Relaxed surfaces of FeMnP (P-62m)

Miller indices refer to the conventional cell with roughly a = 6.0 Å, c = 3.5 Å. A slab's termination, or an adsorbate's site, needn't be the most stable one. Unless it was free, the lattice is the bulk crystal's, which may come from another functional.

A (10-11) slab (24 Fe, 24 Mn and 24 P atoms, net moment 117.4 μB), relaxed in r2SCAN:
72
Lattice="6.1013 0 0 0 12.3635 0 0 0 25.25" pbc="T T F"
Fe 4.586 0.034 7.305
Mn 4.841 2.65 7.531
Mn 1.861 8.888 7.626
P 3.04 10.877 7.876
P 6.047 4.66 7.988
Fe 3.85 5.08 8.034
Fe 0.8 11.25 8.005
P 0.125 0.932 8.428
P 3.056 7.047 8.43
Mn 2.509 0.833 8.53
Mn 5.515 6.966 8.568
P 2.955 3.184 8.825
P 6.023 9.344 8.827
Fe 0.787 2.882 9.228
Fe 3.838 9.042 9.219
Mn 1.757 5.268 9.535
Mn 4.859 11.411 9.589
Fe 4.538 1.666 9.904
Fe 1.477 7.87 9.924
Mn 1.835 10.493 10.143
Mn 4.843 4.283 10.161
Fe 0.8 0.496 10.594
Fe 3.831 6.672 10.592
P 3.063 0.145 10.812
P 6.098 6.334 10.823
Mn 2.465 2.493 11.238
P 0.013 2.498 11.251
P 3.064 8.676 11.26
Mn 5.503 8.671 11.251
P 3.036 4.832 11.691
P 0 11.011 11.695
Fe 0.791 4.499 11.909
Fe 3.848 10.675 11.93
Mn 4.884 0.694 12.352
Mn 1.813 6.879 12.357
Fe 4.532 3.333 12.628
Fe 1.481 9.51 12.622
Mn 4.864 5.964 12.893
Mn 1.834 12.149 12.898
Fe 0.798 2.168 13.32
Fe 3.841 8.344 13.341
P 3.051 1.832 13.555
P 6.086 8.011 13.559
P 0.013 4.167 13.99
Mn 2.453 4.172 13.999
P 3.063 10.345 13.999
Mn 5.516 10.35 14.012
P 0.013 0.335 14.438
P 3.048 6.51 14.428
Fe 0.78 6.171 14.658
Fe 3.85 12.347 14.656
Mn 4.886 2.35 15.107
Mn 1.792 8.56 15.089
Fe 4.528 4.973 15.326
Fe 1.487 11.177 15.346
Mn 1.809 1.432 15.661
Mn 4.808 7.575 15.715
Fe 0.788 3.801 16.031
Fe 3.837 9.961 16.022
P 2.972 3.5 16.423
P 6.006 9.659 16.425
Mn 2.465 5.877 16.682
Mn 5.559 12.01 16.72
P 0.006 5.796 16.82
P 3.176 11.911 16.822
Fe 3.85 1.594 17.245
Fe 0.799 7.763 17.216
P 2.996 8.183 17.262
P 6.09 1.966 17.374
Mn 4.912 3.955 17.625
Mn 1.791 10.194 17.719
Fe 1.536 0.446 17.945
